Relaxed surfaces of SrSeO4 (I41/a)

Miller indices refer to the conventional cell with roughly a = 5.3 Å, c = 11.9 Å. A slab's termination, or an adsorbate's site, needn't be the most stable one. Unless it was free, the lattice is the bulk crystal's, which may come from another functional.

A (001) slab (16 O, 4 Se and 4 Sr atoms), relaxed in r2SCAN+rVV10:
24
Lattice="5.2136 0 0 0 5.2136 0 0 0 26.2808" pbc="T T F"
O 0.696 0.123 7.699
O 4.518 2.484 7.699
Se 0 1.303 8.596
Sr 2.607 3.91 8.647
O 4.004 0.629 9.515
O 1.21 1.978 9.515
O 3.978 3.289 10.731
O 1.235 4.531 10.731
Sr 2.607 1.303 11.626
Se 0 3.91 11.629
O 0.613 2.681 12.534
O 4.6 5.14 12.534
O 3.22 2.681 13.747
O 1.994 5.14 13.747
Sr 0 1.303 14.655
Se 2.607 3.91 14.652
O 1.372 3.289 15.549
O 3.842 4.531 15.549
O 1.397 0.629 16.766
O 3.816 1.978 16.766
Sr 0 3.91 17.634
Se 2.607 1.303 17.685
O 3.303 0.123 18.581
O 1.911 2.484 18.581

A (112) slab (32 O, 8 Se and 8 Sr atoms), relaxed in r2SCAN+rVV10:
48
Lattice="7.0813 0 0 0 7.3731 0 0 0 28.0093" pbc="T T F"
O 1.551 0.496 7.625
O 4.824 0.281 8.371
O 6.688 5.689 8.63
Se 1.708 1.008 9.133
O 4.193 5.073 9.085
O 2.7 2.352 9.239
Se 5.289 6.33 9.196
Sr 5.158 2.641 9.347
Sr 1.713 4.772 9.468
O 0.277 1.55 9.802
O 2.228 7.155 10.136
O 5.396 6.77 10.801
O 6.778 4.066 10.918
O 2.862 4.096 11.629
O 4.791 2.283 11.801
Sr 6.953 0.918 12.328
O 2.342 1.497 12.34
Sr 3.41 6.509 12.4
Se 3.363 2.772 12.469
Se 6.9 4.582 12.474
O 0.838 5.881 12.465
O 5.465 5.056 13.127
O 0.377 3.309 13.356
O 4.927 0.507 13.955
O 3.478 3.18 14.054
O 0.947 0.377 14.653
O 2.94 6.004 14.882
Se 5.042 0.915 15.541
O 0.486 5.178 15.544
Se 1.505 6.477 15.536
Sr 4.995 4.551 15.609
O 6.063 2.189 15.669
Sr 1.452 2.769 15.681
O 3.614 1.403 16.209
O 5.543 6.964 16.38
O 1.627 6.994 17.092
O 3.009 4.289 17.209
O 6.177 3.905 17.873
O 1.046 2.136 18.207
Sr 6.692 6.287 18.541
Sr 3.247 1.046 18.662
O 5.705 1.334 18.771
Se 3.116 4.73 18.813
Se 6.697 2.679 18.876
O 4.212 5.986 18.924
O 1.717 5.37 19.379
O 3.581 3.405 19.638
O 6.854 3.191 20.385

A (101) slab (24 O, 6 Se and 6 Sr atoms), relaxed in r2SCAN+rVV10:
36
Lattice="5.2136 0 0 -2.6068 6.5841 0 0 0 28.5657" pbc="T T F"
O -0.355 2.096 7.729
O 3.461 4.372 7.944
Sr 1.256 0.193 8.003
O 0.87 5.667 8.558
Se 3.883 2.988 8.701
O 2.514 2.092 9.002
O -0.001 0.342 10.07
Se 1.33 5.88 10.11
O -0.644 3.327 10.172
O 1.893 4.545 10.889
O 0.05 6.462 10.971
Sr 1.315 2.106 11.297
Sr -1.296 4.855 12.462
O -0.058 0.454 12.806
O 3.334 2.383 12.893
O 0.712 3.495 13.378
Se 3.914 1.062 13.691
O 2.664 0.007 13.877
O 2.55 4.904 14.688
Se 1.299 3.85 14.875
O 4.501 1.416 15.187
O 1.879 2.529 15.672
O 0.058 4.457 15.759
Sr 1.296 0.057 16.104
Sr 3.899 2.805 17.269
O 2.557 5.034 17.595
O 3.321 0.367 17.677
O 0.644 1.585 18.393
O 0.001 4.57 18.495
Se 1.277 5.616 18.456
O 2.7 2.819 19.564
Se 1.33 1.924 19.864
O 1.737 5.828 20.008
O 1.753 0.539 20.621
Sr -1.256 4.718 20.563
O 0.355 2.816 20.836

A (114) slab (40 O, 10 Se and 10 Sr atoms), relaxed in r2SCAN+rVV10:
60
Lattice="7.3731 0 0 3.6865 9.535 0 0 0 28.9713" pbc="T T F"
O 7.604 8.341 7.867
Se 6.696 8.205 9.217
Sr 10.011 8.396 9.241
O 3.474 1.947 9.31
O 5.29 9.123 9.252
O 6.256 6.657 9.507
O 6.091 1.301 9.804
O 2.968 6.065 10.008
O 5.228 3.766 10.218
Se 4.758 2.208 10.282
Sr 1.191 1.89 10.381
O 7.764 8.705 10.396
O 2.153 3.937 11.495
Se 2.614 5.528 11.507
Sr 6.306 5.427 11.65
O 10.713 8.648 11.692
O 4.3 1.756 11.821
O 8.701 6.384 12.08
O 7.005 2.985 12.302
O 5.883 7.824 12.351
O 3.909 5.633 12.529
O 1.475 0.8 12.61
Se 4.613 8.78 12.733
Sr 8.283 8.855 12.761
Se 6.525 2.621 13.83
Sr 2.836 2.718 13.8
O 6.056 1.054 14.005
O 5.226 3.579 14.191
O 6.922 5.773 14.167
O 4.107 8.354 14.236
O 3.266 0.296 14.736
O 7.824 2.878 14.804
O 2.147 5.072 14.781
O 8.69 7.597 14.966
Se 8.221 6.029 15.141
Sr 4.537 5.933 15.171
Sr 10.15 9.331 16.21
Se 6.446 9.405 16.238
O 3.464 3.017 16.443
O 5.898 7.85 16.361
O 1.49 0.826 16.621
O 7.742 5.665 16.67
O 6.045 2.267 16.891
O 3.073 6.895 17.15
O 4.034 0.002 17.279
Sr 8.44 3.224 17.321
Se 4.759 3.122 17.464
O 5.221 4.713 17.476
Sr 6.182 6.76 18.591
O 10.669 9.48 18.576
Se 2.615 6.442 18.689
O 2.145 4.884 18.754
O 4.406 2.586 18.964
O 8.655 7.35 19.168
O 1.117 1.993 19.464
Sr 4.735 0.254 19.73
O 3.899 6.703 19.661
O 5.77 9.063 19.719
Se 0.677 0.446 19.754
O 7.142 0.309 21.105
